Relaxed structures from a DFT study of Mn on Y's site in YAl3N4 (Cm)

They can include metastable forms and reference structures, such as a clean host or a free molecule. Learned potentials proposed many of the starting structures, and made any amorphous part.

A periodic cell (Al27MnN36Y8, charge +4), relaxed in r2SCAN:
72
Lattice="0 -9.8123 0 9.1326 0 5.0285 -8.6343 -4.9061 5.0669" pbc="T T T"
N 0.074 -8.528 1.115
N 0.09 -1.282 1.115
N 0.14 -4.902 1.283
Al 1.955 -8.233 2.072
Al 1.841 -4.903 2.068
Al 1.95 -1.576 2.067
Al -1.433 -11.394 2.405
Al -1.437 -8.22 2.411
Al -1.362 -4.906 2.376
N -1.195 -6.584 3.335
N -1.189 -3.219 3.326
N -1.18 -9.807 3.368
N 4.713 -4.906 3.409
N 4.794 -8.189 3.47
N 4.786 -1.625 3.469
N 1.3 -8.183 3.858
N 1.283 -4.904 3.922
N 1.299 -1.627 3.854
N -4.617 -9.811 3.974
N -4.672 -6.505 4.007
N -4.66 -3.305 4.01
N 7.541 -9.814 4.166
Al 0.424 -9.812 4.429
Al 0.419 -6.547 4.389
Al 0.422 -3.263 4.386
Al -5.514 -11.441 4.485
Al -5.517 -8.185 4.488
Al 6.351 -8.078 4.535
Al 6.332 -4.905 4.455
Al 6.344 -1.728 4.536
Al -5.512 -4.902 4.617
Y -2.665 -9.812 5.042
Mn 9.092 -9.809 5.013
Y 3.229 -8.153 5.047
Y -2.678 -6.515 5.046
Y 3.206 -4.913 5.041
Y -2.663 -3.296 5.046
Y 3.22 -1.665 5.047
Y -8.593 -11.5 5.073
Y -8.599 -8.118 5.072
N -2.572 -11.469 6.378
N 3.318 -9.813 6.362
N -2.571 -8.159 6.374
N -5.871 -11.479 6.507
N 0.087 -9.813 6.457
N 5.98 -8.166 6.491
N -5.869 -8.143 6.509
N 0.122 -6.552 6.503
N 3.287 -6.513 6.454
N -2.466 -4.905 6.484
N 5.988 -4.905 6.491
N 0.124 -3.26 6.5
N 3.29 -3.31 6.452
N 5.98 -1.643 6.49
N -5.724 -4.903 6.578
Al -0.864 -11.437 7.133
Al 5.01 -9.813 7.132
Al -0.865 -8.187 7.132
Al -0.729 -4.905 7.081
Al 5.016 -6.498 7.159
Al 5.017 -3.311 7.158
Al 1.807 -12.998 7.507
Al -4.033 -11.455 7.506
Al 1.834 -9.815 7.472
Al -4.033 -8.17 7.506
Al 1.804 -6.627 7.509
Al -3.978 -4.907 7.553
N 1.985 -11.418 8.492
N 1.981 -8.214 8.496
N 1.734 -4.9 8.837
N -1.376 -11.425 9.018
N -1.381 -8.193 9.016

A periodic cell (Al27MnN36Y8, charge +4, atomic moments summing to 1.9 μB), relaxed in r2SCAN:
72
Lattice="0 -9.8123 0 9.1326 0 5.0285 -8.6343 -4.9061 5.0669" pbc="T T T"
N 0.095 -8.504 1.134
N 0.091 -1.308 1.136
N 0.131 -4.904 1.292
Al 1.92 -8.242 2.06
Al 1.839 -4.905 2.07
Al 1.918 -1.573 2.059
Al -1.426 -8.221 2.384
Al -1.375 -4.904 2.374
Al -1.427 -1.587 2.386
N -1.194 -6.584 3.329
N -1.196 -3.225 3.331
N -1.18 -9.81 3.361
N 4.801 -8.189 3.447
N 4.719 -4.91 3.397
N 4.794 -1.631 3.449
N 1.316 -8.182 3.871
N 1.295 -4.904 3.929
N 1.31 -1.628 3.869
N -4.612 -9.811 3.978
N -4.644 -6.509 4.018
N -4.648 -3.302 4.018
N 7.506 -9.812 4.15
Al 0.432 -9.81 4.427
Al 0.428 -6.55 4.391
Al 0.424 -3.26 4.391
Al -5.511 -11.441 4.486
Al -5.511 -8.181 4.486
Al 6.376 -8.111 4.53
Al 6.345 -4.906 4.458
Al 6.371 -1.704 4.53
Al -5.52 -4.907 4.606
Y -2.654 -9.815 5.033
Y -2.643 -6.514 5.048
Y 3.223 -4.9 5.049
Y -2.655 -3.299 5.049
Mn 9.1 -0.001 5.014
Y -8.582 -11.503 5.069
Y -8.579 -8.119 5.067
Y 3.247 -8.136 5.052
Y 3.238 -1.663 5.053
N -2.579 -11.465 6.38
N 3.305 -9.805 6.359
N -2.58 -8.164 6.379
N -5.874 -11.481 6.51
N 0.074 -9.812 6.459
N 5.968 -8.164 6.49
N -5.875 -8.145 6.509
N 0.099 -6.551 6.5
N 3.28 -6.5 6.457
N -2.475 -4.905 6.507
N 5.974 -4.903 6.486
N 0.102 -3.261 6.501
N 3.279 -3.301 6.459
N 5.967 -1.643 6.489
N -5.732 -4.907 6.575
Al -0.862 -11.437 7.142
Al 5.007 -9.809 7.131
Al -0.864 -8.189 7.143
Al -0.728 -4.905 7.132
Al 5.018 -6.505 7.166
Al 5.017 -3.302 7.165
Al 1.793 -13.029 7.526
Al -4.056 -11.456 7.492
Al 1.826 -9.812 7.472
Al -4.057 -8.172 7.494
Al 1.793 -6.593 7.523
Al -4.009 -4.91 7.547
N 1.991 -11.419 8.482
N 1.991 -8.204 8.478
N 1.751 -4.905 8.783
N -1.377 -11.432 9.021
N -1.377 -8.193 9.023

A periodic cell (Al27MnN36Y8, charge +2, atomic moments summing to 1.9 μB), relaxed in r2SCAN:
72
Lattice="0 -9.8123 0 9.1326 0 5.0285 -8.6343 -4.9061 5.0669" pbc="T T T"
N 0.116 -8.474 1.147
N 0.115 -1.336 1.148
N 0.147 -4.904 1.284
Al 1.901 -8.245 2.049
Al 1.901 -1.566 2.048
Al 1.844 -4.905 2.067
Al -1.393 -11.38 2.407
Al -1.393 -8.239 2.405
Al -1.346 -4.904 2.387
N -1.186 -6.583 3.336
N -1.187 -3.225 3.338
N -1.217 -9.809 3.422
N 4.71 -4.907 3.417
N 4.782 -8.194 3.477
N 4.78 -1.62 3.477
N 1.291 -8.188 3.868
N 1.283 -4.904 3.926
N 1.289 -1.623 3.866
N -4.643 -9.81 3.967
N -4.653 -6.511 4.002
N -4.655 -3.297 4.002
Al 0.399 -9.811 4.439
Al 0.415 -6.55 4.404
Al 0.414 -3.26 4.403
Al -5.525 -11.448 4.484
Al -5.525 -8.174 4.485
Al 6.37 -8.135 4.518
Al 6.33 -4.905 4.452
Al 6.369 -1.675 4.518
Al -5.533 -4.905 4.587
Mn 9.117 -9.812 5.027
Y 3.211 -8.15 5.045
Y -2.663 -6.518 5.042
Y 3.205 -4.907 5.044
Y -2.666 -3.298 5.042
Y 3.208 -1.662 5.045
Y -8.613 -11.498 5.063
Y -2.708 -9.814 5.053
Y -8.612 -8.123 5.062
N -2.571 -11.475 6.379
N 3.327 -9.813 6.357
N -2.571 -8.154 6.38
N 3.299 -6.509 6.447
N 3.299 -3.303 6.448
N -5.862 -11.481 6.515
N 0.095 -9.812 6.474
N 5.998 -8.17 6.498
N -5.862 -8.143 6.516
N 0.122 -6.55 6.492
N -2.477 -4.908 6.47
N 5.999 -4.904 6.492
N 0.124 -3.261 6.493
N 5.998 -1.639 6.498
N -5.728 -4.906 6.568
Al -0.862 -11.443 7.126
Al 5.021 -9.811 7.125
Al -0.861 -8.181 7.127
Al -0.751 -4.905 7.137
Al 5.029 -6.515 7.151
Al 5.029 -3.293 7.152
Al 1.812 -13.043 7.529
Al -4.028 -11.466 7.517
Al 1.852 -9.812 7.482
Al -4.028 -8.16 7.518
Al 1.813 -6.58 7.527
Al -3.986 -4.907 7.546
N 1.981 -11.426 8.491
N 1.982 -8.197 8.49
N 1.776 -4.905 8.748
N -1.396 -11.433 9.008
N -1.395 -8.187 9.01
N -1.139 -4.903 9.166

A periodic cell (Al27MnN36Y8, atomic moments summing to 3.7 μB), relaxed in r2SCAN:
72
Lattice="0 -9.8123 0 9.1326 0 5.0285 -8.6343 -4.9061 5.0669" pbc="T T T"
N 0.108 -8.399 1.259
N 0.15 -4.905 1.275
N 0.168 -1.411 1.257
Al 1.84 -8.253 2.059
Al 1.842 -4.91 2.061
Al 1.864 -1.565 2.063
Al -1.327 -11.376 2.414
Al -1.353 -8.232 2.421
Al -1.326 -4.901 2.399
N -1.189 -6.559 3.371
N 4.72 -4.898 3.417
N -1.175 -3.238 3.362
N 4.758 -1.614 3.447
N -1.228 -9.81 3.471
N 4.747 -8.177 3.457
N 1.288 -8.185 3.923
N 1.289 -4.905 3.931
N 1.301 -1.624 3.931
N -4.648 -9.819 3.967
N -4.643 -6.535 3.984
N -4.646 -3.291 3.984
Al 0.409 -6.546 4.439
Al 6.345 -4.894 4.449
Al 0.416 -3.261 4.439
Al -5.533 -11.46 4.481
Al 0.398 -9.812 4.471
Al -5.528 -8.178 4.477
Al 6.365 -8.178 4.476
Al -5.573 -4.917 4.53
Al 6.372 -1.605 4.477
Mn 9.099 -9.809 5.032
Y 3.214 -8.178 5.042
Y -2.677 -6.524 5.035
Y 3.215 -4.92 5.036
Y -2.674 -3.28 5.02
Y 3.23 -1.654 5.044
Y -8.62 -11.526 5.07
Y -2.726 -9.812 5.069
Y -8.605 -8.092 5.07
N -2.572 -11.472 6.388
N 3.339 -9.825 6.377
N -2.565 -8.154 6.391
N 3.329 -6.535 6.409
N -2.524 -4.896 6.407
N 3.33 -3.302 6.413
N -5.853 -11.475 6.519
N 0.096 -9.812 6.502
N -5.844 -8.153 6.522
N 6.008 -8.176 6.506
N 0.107 -6.543 6.492
N 6.015 -4.905 6.492
N 0.111 -3.263 6.493
N 6.02 -1.627 6.497
N -5.746 -4.903 6.555
Al -0.861 -11.447 7.139
Al 5.043 -9.813 7.125
Al -0.856 -8.169 7.137
Al 5.045 -6.536 7.136
Al 5.049 -3.284 7.135
Al -0.814 -4.892 7.164
Al -4.042 -11.464 7.514
Al 1.861 -9.824 7.499
Al -4.037 -8.155 7.512
Al 1.841 -6.535 7.522
Al -4.011 -4.893 7.517
Al 1.841 -3.296 7.525
N 1.985 -11.457 8.483
N 1.99 -8.191 8.475
N 1.871 -4.934 8.6
N -1.409 -11.434 9.012
N -1.401 -8.161 9.013
N -1.294 -14.68 9.056

A periodic cell (Al27MnN36Y8, charge -2, atomic moments summing to 3.9 μB), relaxed in r2SCAN:
72
Lattice="0 -9.8123 0 9.1326 0 5.0285 -8.6343 -4.9061 5.0669" pbc="T T T"
N 0.139 -8.328 1.307
N 0.131 -4.93 1.278
N 0.132 -1.491 1.276
Al 1.815 -1.584 2.041
Al 1.829 -8.233 2.065
Al 1.824 -4.903 2.054
Al -1.335 -8.228 2.418
Al -1.319 -4.922 2.425
Al -1.314 -1.583 2.414
Al 4.509 -3.259 2.551
N 4.755 -8.182 3.443
N -1.221 -6.575 3.422
N 4.77 -4.985 3.417
N -1.175 -3.258 3.383
N 4.797 -1.556 3.447
N -1.246 -9.808 3.483
N 1.261 -11.409 3.929
N 1.251 -4.934 3.926
N -4.637 -9.81 3.965
N 1.296 -8.182 3.956
N -4.644 -6.521 3.978
N -4.637 -3.277 3.99
Al 0.426 -3.261 4.434
Al -5.522 -11.449 4.478
Al 0.387 -9.802 4.473
Al -5.537 -8.168 4.461
Al 6.377 -8.195 4.467
Al 0.396 -6.555 4.459
Al -5.588 -4.9 4.522
Al 6.354 -4.921 4.456
Al 6.386 -1.594 4.478
Y 3.241 -8.157 5.047
Y 3.215 -4.857 4.962
Y -2.67 -3.275 5.004
Y 3.222 -1.691 4.97
Y -8.602 -11.558 5.061
Y -2.732 -9.799 5.093
Y -8.593 -8.103 5.066
Y -2.708 -6.542 5.071
N -2.554 -11.479 6.378
N 3.35 -9.829 6.365
N 3.338 -6.505 6.39
N -2.516 -4.883 6.387
N 3.349 -3.283 6.427
N -5.828 -11.463 6.519
N 0.082 -9.806 6.513
N -5.88 -8.16 6.463
N -2.614 -8.159 6.45
N 6.008 -8.175 6.495
N 0.091 -6.544 6.507
N 6.032 -4.906 6.504
N 0.123 -3.263 6.503
N 6.032 -1.629 6.513
N -5.75 -4.902 6.562
Al -0.85 -11.457 7.135
Al 5.045 -9.822 7.117
Al 5.043 -6.522 7.13
Al 5.052 -3.271 7.128
Al -0.884 -8.164 7.164
Al -0.818 -4.894 7.179
Al -4.027 -11.486 7.511
Al 1.876 -9.818 7.481
Al 1.855 -6.513 7.515
Al -3.995 -4.886 7.515
Al 1.868 -3.29 7.527
N 1.999 -8.18 8.445
N 2.011 -11.442 8.471
N 1.924 -4.902 8.549
N -1.395 -11.456 9.004
N -1.411 -8.176 9.034
N -1.345 -4.888 9.034
Mn 0.471 -4.9 10.046

A periodic cell (Al27MnN36Y8, charge -1, atomic moments summing to 4.5 μB), relaxed in r2SCAN:
72
Lattice="0 -9.8123 0 9.1326 0 5.0285 -8.6343 -4.9061 5.0669" pbc="T T T"
N 0.145 -8.303 1.284
N 0.146 -4.907 1.288
N 0.144 -1.51 1.285
Al 1.827 -8.232 2.052
Al 1.836 -4.906 2.062
Al 1.827 -1.58 2.051
Al -1.312 -8.219 2.411
Al -1.319 -4.906 2.416
Al -1.313 -1.59 2.413
N 4.739 -8.18 3.445
N -1.198 -6.553 3.403
N 4.716 -4.906 3.421
N -1.197 -3.257 3.402
N 4.738 -1.632 3.444
N -1.22 -9.811 3.463
N 1.292 -8.183 3.943
N 1.286 -4.905 3.941
N 1.293 -1.628 3.944
N -4.642 -9.81 3.964
N -4.64 -6.53 3.979
N -4.64 -3.278 3.98
Al 6.342 -4.905 4.45
Al -5.526 -11.452 4.48
Al 0.399 -9.812 4.468
Al -5.526 -8.169 4.48
Al 6.364 -8.197 4.469
Al 0.405 -6.548 4.452
Al -5.581 -4.905 4.521
Al 0.404 -3.263 4.452
Al 6.364 -1.613 4.468
Y 3.222 -8.167 5.038
Y -2.69 -6.53 5.038
Y 3.215 -4.907 5.037
Y -2.689 -3.283 5.038
Y 3.223 -1.643 5.039
Y -8.616 -11.53 5.064
Y -2.718 -9.814 5.056
Y -8.616 -8.095 5.065
N -2.568 -11.461 6.39
N 3.351 -9.811 6.374
N -2.568 -8.166 6.39
N 3.345 -6.529 6.398
N -2.538 -4.906 6.404
N 3.343 -3.283 6.399
N -5.828 -11.458 6.52
N 0.099 -9.811 6.508
N -5.828 -8.166 6.52
N 6.018 -8.177 6.505
N 0.107 -6.542 6.503
N 6.021 -4.903 6.494
N 0.107 -3.268 6.505
N 6.018 -1.632 6.503
N -5.759 -4.906 6.557
Al -0.861 -11.452 7.139
Al 5.057 -9.81 7.122
Al -0.861 -8.171 7.139
Al 5.056 -6.535 7.133
Al 5.055 -3.273 7.134
Al -0.835 -4.905 7.18
Al -4.044 -11.461 7.511
Al 1.872 -9.811 7.498
Al -4.044 -8.163 7.511
Al 1.859 -6.519 7.527
Al -4.022 -4.905 7.517
Al 1.858 -3.291 7.529
N 2.005 -11.443 8.471
N 2.004 -8.18 8.471
N 1.929 -4.906 8.543
N -1.419 -11.446 9.006
N -1.419 -8.176 9.007
N -1.375 -4.904 9.033
Mn 0.459 -4.908 10.053

A periodic cell (Al27MnN36Y8, charge +1, atomic moments summing to 2.8 μB), relaxed in r2SCAN:
72
Lattice="0 -9.8123 0 9.1326 0 5.0285 -8.6343 -4.9061 5.0669" pbc="T T T"
N 0.114 -8.453 1.221
N 0.114 -1.355 1.222
N 0.147 -4.904 1.275
Al 1.857 -8.254 2.058
Al 1.839 -4.905 2.066
Al 1.857 -1.556 2.058
Al -1.361 -11.375 2.423
Al -1.36 -8.245 2.422
Al -1.333 -4.904 2.394
N -1.182 -6.574 3.352
N 4.72 -4.907 3.416
N -1.181 -3.234 3.352
N -1.231 -9.81 3.469
N 4.78 -8.2 3.467
N 4.779 -1.614 3.464
N 1.295 -8.189 3.904
N 1.286 -4.905 3.93
N 1.294 -1.621 3.904
N -4.655 -9.81 3.971
N -4.653 -6.517 3.991
N -4.654 -3.292 3.991
Al 0.415 -6.551 4.424
Al 0.415 -3.259 4.424
Al -5.535 -11.453 4.481
Al 0.397 -9.812 4.467
Al -5.535 -8.169 4.482
Al 6.38 -8.16 4.5
Al 6.344 -4.905 4.452
Al 6.379 -1.65 4.499
Al -5.558 -4.905 4.553
Y 3.223 -8.165 5.042
Y -2.67 -6.525 5.03
Y 3.212 -4.907 5.036
Y -2.672 -3.29 5.03
Y 3.223 -1.647 5.041
Y -8.611 -11.521 5.076
Y -2.731 -9.814 5.073
Y -8.609 -8.1 5.075
N -2.57 -11.479 6.387
N 3.33 -9.813 6.372
N -2.57 -8.15 6.387
N 3.318 -6.519 6.423
N -2.497 -4.907 6.436
N 3.316 -3.294 6.423
N -5.862 -11.482 6.523
N 0.093 -9.812 6.493
N 6.01 -8.179 6.501
N -5.863 -8.141 6.523
N 0.113 -6.549 6.483
N 6.01 -4.903 6.491
N 0.114 -3.262 6.484
N 6.01 -1.63 6.5
N -5.745 -4.905 6.557
Al -0.859 -11.447 7.132
Al 5.031 -9.81 7.129
Al -0.859 -8.177 7.132
Al 5.04 -6.522 7.14
Al -0.774 -4.905 7.142
Al 5.038 -3.286 7.141
Al -4.033 -11.472 7.518
Al 1.851 -9.812 7.495
Al -4.033 -8.154 7.518
Al 1.823 -6.554 7.511
Al -4 -4.906 7.523
Al 1.822 -3.257 7.513
N 1.978 -11.441 8.485
N 1.978 -8.184 8.483
N 1.799 -4.907 8.635
N -1.394 -11.441 9.012
N -1.393 -8.18 9.012
N -1.169 -4.905 9.096
Mn 0.492 -4.906 10.07

A periodic cell (Al27MnN36Y8, charge +3, atomic moments summing to 1 μB), relaxed in r2SCAN:
72
Lattice="0 -9.8123 0 9.1326 0 5.0285 -8.6343 -4.9061 5.0669" pbc="T T T"
N 0.1 -8.499 1.133
N 0.099 -1.309 1.136
N 0.14 -4.902 1.283
Al 1.925 -8.241 2.054
Al 1.845 -4.904 2.062
Al 1.923 -1.571 2.054
Al -1.416 -8.222 2.39
Al -1.36 -4.904 2.381
Al -1.417 -1.584 2.392
N -1.193 -6.583 3.333
N -1.193 -3.222 3.334
N -1.189 -9.809 3.372
N 4.716 -4.907 3.415
N 4.785 -8.189 3.479
N 4.786 -1.623 3.473
N 1.299 -8.183 3.859
N 1.286 -4.904 3.919
N 1.297 -1.626 3.859
N -4.619 -9.81 3.976
N -4.659 -6.508 4.012
N -4.661 -3.302 4.011
N 7.507 -9.811 4.141
Al 0.421 -9.811 4.426
Al 0.419 -6.548 4.389
Al 0.417 -3.26 4.389
Al -5.519 -11.441 4.488
Al -5.519 -8.182 4.488
Al 6.362 -8.114 4.529
Al 6.337 -4.905 4.458
Al 6.361 -1.697 4.528
Al -5.528 -4.906 4.603
Y -2.664 -9.818 5.04
Mn 9.1 -9.812 5.012
Y -2.664 -6.521 5.045
Y 3.205 -4.906 5.05
Y -2.671 -3.299 5.046
Y 3.216 -1.662 5.048
Y -8.598 -11.503 5.067
Y -8.597 -8.116 5.066
Y 3.215 -8.146 5.052
N -2.573 -11.468 6.381
N 3.318 -9.813 6.359
N -2.572 -8.168 6.38
N -5.867 -11.48 6.512
N 0.086 -9.813 6.459
N 5.984 -8.163 6.499
N -5.866 -8.142 6.512
N 0.12 -6.553 6.496
N 3.291 -6.505 6.455
N -2.468 -4.908 6.478
N 5.987 -4.903 6.494
N 0.122 -3.26 6.497
N 3.288 -3.303 6.455
N 5.982 -1.644 6.496
N -5.723 -4.905 6.574
Al -0.862 -11.443 7.135
Al 5.01 -9.809 7.126
Al -0.86 -8.184 7.136
Al -0.736 -4.906 7.107
Al 5.02 -6.509 7.159
Al 5.017 -3.3 7.159
Al 1.804 -13.026 7.526
Al -4.033 -11.462 7.516
Al 1.841 -9.813 7.477
Al -4.033 -8.164 7.515
Al 1.807 -6.598 7.524
Al -3.978 -4.904 7.554
N 1.985 -11.42 8.49
N 1.984 -8.206 8.489
N 1.755 -4.904 8.782
N -1.388 -11.432 9.016
N -1.388 -8.189 9.016

A periodic cell (Al54MnN72Y17, charge +2, atomic moments summing to 1.9 μB), relaxed in r2SCAN:
144
Lattice="-6.4205 -3.2708 -10.0826 -5.9223 -11.4476 0.0128 -11.8446 6.5415 0.0256" pbc="T T T"
Y -12.318 -11.521 -10.059
Y -18.231 0.073 -10.054
N -12.207 -13.393 -8.908
N -18.134 1.945 -8.902
N -12.181 -9.858 -8.751
N -18.096 -8.162 -8.711
N -12.191 -6.557 -8.731
N -18.127 -4.892 -8.712
N -12.208 -3.279 -8.74
N -18.109 -1.589 -8.742
N -12.202 -0.005 -8.734
N -15.442 -9.813 -8.609
N -21.288 -8.175 -8.55
N -9.525 -8.187 -8.628
N -15.44 -6.535 -8.609
N -21.405 -4.938 -8.6
N -9.523 -4.903 -8.632
N -15.452 -3.263 -8.616
N -9.525 -1.642 -8.635
N -15.486 0.034 -8.623
Al -10.483 -9.82 -7.989
Al -16.392 -8.168 -7.974
Al -22.264 -6.605 -7.987
Al -10.493 -6.56 -7.988
Al -16.41 -4.902 -7.98
Al -10.518 -3.276 -7.99
Al -16.407 -1.629 -7.984
Al -10.498 0.011 -7.992
Al -16.348 1.703 -8.012
Al -7.796 -4.839 -7.68
Al -7.798 -1.704 -7.681
Al -13.673 -9.821 -7.65
Al -19.539 -8.17 -7.564
Al -13.678 -6.548 -7.623
Al -19.595 -4.901 -7.592
Al -13.688 -3.277 -7.624
Al -19.6 -1.624 -7.642
Al -13.676 0 -7.612
N -7.588 -6.479 -6.753
N -13.504 -11.513 -6.738
N -7.63 -3.27 -6.661
N -13.548 -8.201 -6.63
N -19.476 -6.528 -6.58
N -13.558 -4.916 -6.624
N -19.484 -3.243 -6.615
N -13.57 -1.638 -6.631
N -13.538 1.63 -6.62
N -5.122 -1.648 -6.213
N -16.981 1.656 -6.203
N -11.03 -9.823 -6.12
N -16.963 -8.173 -6.097
N -11.031 -6.548 -6.114
N -16.972 -4.896 -6.103
N -11.059 -3.276 -6.127
N -16.962 -1.624 -6.117
N -11.035 -0.009 -6.119
Al -11.919 -11.459 -5.66
Al -11.926 -8.185 -5.603
Al -17.847 -6.535 -5.582
Al -11.941 -4.917 -5.601
Al -17.853 -3.257 -5.607
Al -6.014 -3.265 -5.646
Al -11.946 -1.638 -5.607
Al -17.844 0.016 -5.647
Al -11.924 1.627 -5.591
Y -9.072 -6.538 -5.076
Y -9.079 0.005 -5.087
Y -9.134 -13.057 -5.003
Y -9.109 -9.836 -4.994
Y -15.037 -8.141 -4.996
Y -15.053 -4.909 -5.001
Y -9.136 -3.268 -5.038
Y -15.045 -1.671 -4.989
Y -15.061 1.635 -5.04
N -8.967 -8.163 -3.699
N -8.984 -4.916 -3.706
N -8.98 -1.614 -3.714
N -14.908 -0.001 -3.688
N -8.975 1.63 -3.712
N -14.881 3.273 -3.69
N -8.888 -11.454 -3.587
N -14.951 -6.506 -3.593
N -6.307 -6.523 -3.616
N -12.254 -4.911 -3.553
N -14.961 -3.313 -3.591
N -6.285 -3.257 -3.601
N -12.261 -1.655 -3.564
N -6.273 -0.004 -3.598
N -12.227 1.625 -3.563
N -12.236 -8.173 -3.546
N -18.123 -6.544 -3.519
N -18.135 -3.26 -3.531
Al -7.264 -8.151 -2.951
Al -7.274 -4.895 -2.962
Al -7.273 -1.63 -2.968
Al -7.271 1.636 -2.961
Al -13.213 -6.527 -2.905
Al -19.01 -4.907 -2.903
Al -13.22 -3.292 -2.908
Al -13.201 -0.007 -2.941
Al -13.182 3.252 -2.935
Al -10.443 -8.169 -2.575
Al -10.464 -4.914 -2.584
Al -4.509 -3.259 -2.589
Al -10.466 -1.639 -2.594
Al -16.39 0.026 -2.579
Al -4.511 0.002 -2.575
Al -10.459 1.607 -2.593
Al -16.432 -6.589 -2.514
Al -16.444 -3.223 -2.517
N -10.255 -9.826 -1.574
N -10.339 -6.545 -1.583
N -4.405 -4.888 -1.612
N -10.343 -3.272 -1.604
N -16.288 -1.594 -1.563
N -4.334 -1.614 -1.579
N -10.33 -0.014 -1.604
N -10.351 3.229 -1.578
N -16.488 -4.904 -1.301
N -7.802 -8.154 -1.072
N -7.831 -4.9 -1.093
N -7.82 -1.635 -1.099
N -13.757 -0.01 -1.067
N -7.825 1.638 -1.089
N -13.723 3.254 -1.056
N -13.811 -6.515 -1.036
N -13.813 -3.295 -1.035
N -1.623 0.004 -0.93
Al -8.721 -6.526 -0.564
Al -8.723 -3.267 -0.577
Al -8.716 -0.005 -0.577
Al -14.638 1.626 -0.552
Al -8.726 3.258 -0.565
Al -8.676 -9.769 -0.518
Al -2.752 -1.675 -0.524
Al -14.654 -1.625 -0.548
Al -14.668 -4.903 -0.44
Y -11.848 -6.531 0.026
Y -5.906 -4.927 0
Y -11.841 -3.258 0.017
Y -5.896 -1.651 -0.004
Y -11.818 0.018 0.012
Mn -0.005 0.002 0
Y -5.89 1.631 -0.008

A periodic cell (Al54MnN72Y17, atomic moments summing to 3.7 μB), relaxed in r2SCAN:
144
Lattice="-6.4205 -3.2708 -10.0826 -5.9223 -11.4476 0.0128 -11.8446 6.5415 0.0256" pbc="T T T"
Y -12.33 -11.572 -10.061
Y -12.328 -8.225 -10.067
Y -18.276 -6.53 -10.055
Mn -6.447 -3.268 -10.056
Y -18.252 -3.223 -10.055
Y -18.238 0.128 -10.051
Y -18.275 -9.801 -10.046
N -12.198 -13.326 -8.786
N -18.103 1.882 -8.777
N -12.184 -9.891 -8.748
N -18.089 -8.162 -8.703
N -12.188 -6.57 -8.729
N -18.119 -4.88 -8.718
N -12.204 -3.279 -8.73
N -18.11 -1.554 -8.739
N -12.196 -0.001 -8.72
N -15.438 -9.819 -8.596
N -9.525 -8.185 -8.617
N -15.438 -6.535 -8.596
N -21.387 -4.937 -8.586
N -9.523 -4.898 -8.617
N -15.453 -3.255 -8.601
N -9.528 -1.645 -8.616
N -15.463 0.035 -8.601
N -21.289 -8.174 -8.546
Al -10.484 -9.837 -7.99
Al -16.39 -8.174 -7.964
Al -22.319 -6.614 -7.971
Al -10.483 -6.548 -7.989
Al -16.412 -4.896 -7.973
Al -10.502 -3.274 -7.985
Al -16.411 -1.606 -7.978
Al -10.487 -0.004 -7.984
Al -16.392 1.711 -7.987
Al -7.751 -4.832 -7.659
Al -7.761 -1.705 -7.657
Al -13.666 -9.84 -7.633
Al -19.556 -8.168 -7.576
Al -13.672 -6.553 -7.619
Al -19.595 -4.901 -7.599
Al -13.683 -3.272 -7.615
Al -19.593 -1.608 -7.626
Al -13.679 0.008 -7.608
N -13.519 -11.499 -6.684
N -7.6 -6.488 -6.703
N -13.543 -8.202 -6.635
N -19.453 -6.526 -6.596
N -13.553 -4.917 -6.627
N -7.646 -3.27 -6.599
N -19.471 -3.244 -6.629
N -13.565 -1.634 -6.622
N -13.527 1.636 -6.614
N -11.038 -9.823 -6.118
N -16.956 -8.173 -6.089
N -11.038 -6.546 -6.112
N -16.97 -4.892 -6.102
N -11.067 -3.274 -6.118
N -16.971 -1.62 -6.11
N -5.115 -1.649 -6.146
N -11.036 -0.009 -6.108
N -16.967 1.654 -6.125
Al -11.923 -11.464 -5.627
Al -11.927 -8.186 -5.602
Al -17.846 -6.532 -5.569
Al -11.942 -4.915 -5.598
Al -17.859 -3.257 -5.591
Al -6.017 -3.266 -5.604
Al -11.947 -1.635 -5.597
Al -17.849 0.022 -5.614
Al -11.92 1.631 -5.586
Y -9.088 -6.534 -5.056
Y -9.088 -0.003 -5.054
Y -9.107 -9.817 -5.017
Y -15.03 -8.162 -4.997
Y -20.955 -6.535 -4.99
Y -15.05 -4.908 -5.005
Y -9.153 -3.27 -5.01
Y -15.056 -1.656 -4.992
Y -15.041 1.635 -5.019
N -8.945 -11.446 -3.652
N -8.978 -8.162 -3.691
N -8.988 -4.916 -3.677
N -8.985 -1.622 -3.679
N -14.909 -0.003 -3.668
N -8.98 1.627 -3.689
N -14.891 3.268 -3.667
N -12.242 -8.174 -3.553
N -14.932 -6.523 -3.629
N -6.314 -6.528 -3.587
N -12.247 -4.909 -3.551
N -14.941 -3.295 -3.627
N -6.304 -3.263 -3.562
N -12.251 -1.647 -3.552
N -6.304 -0.003 -3.581
N -12.232 1.628 -3.554
N -18.149 -6.54 -3.535
N -18.156 -3.262 -3.545
Al -7.271 -8.166 -2.942
Al -13.216 -6.534 -2.908
Al -19.078 -4.901 -2.872
Al -7.278 -4.901 -2.94
Al -13.223 -3.285 -2.91
Al -7.277 -1.633 -2.942
Al -13.203 -0.004 -2.926
Al -7.275 1.634 -2.945
Al -13.186 3.269 -2.922
Al -10.456 -8.174 -2.572
Al -10.471 -4.915 -2.565
Al -4.524 -3.262 -2.577
Al -10.472 -1.635 -2.569
Al -16.392 0.006 -2.558
Al -4.528 0.003 -2.588
Al -10.465 1.628 -2.574
Al -16.418 -6.527 -2.516
Al -16.426 -3.29 -2.515
N -10.307 -9.817 -1.587
N -10.348 -6.547 -1.573
N -4.413 -4.897 -1.598
N -10.348 -3.273 -1.583
N -16.282 -1.623 -1.566
N -4.378 -1.618 -1.591
N -10.338 -0.005 -1.585
N -10.349 3.254 -1.583
N -16.395 -4.915 -1.444
N -7.827 -8.17 -1.071
N -7.84 -4.905 -1.07
N -7.832 -1.634 -1.071
N -13.763 -0.004 -1.056
N -7.832 1.638 -1.073
N -13.792 -6.528 -1.043
N -13.799 -3.286 -1.044
N -1.793 0.016 -1.029
N -13.742 3.275 -1.049
Al -8.689 -9.829 -0.551
Al -8.725 -6.546 -0.555
Al -8.728 -3.271 -0.556
Al -2.76 -1.607 -0.555
Al -8.723 0.001 -0.558
Al -8.732 3.27 -0.559
Al -14.717 -4.907 -0.49
Al -14.661 -1.633 -0.543
Al -14.641 1.644 -0.544
Y -5.895 -1.653 0.009
Y -5.895 1.634 0.007
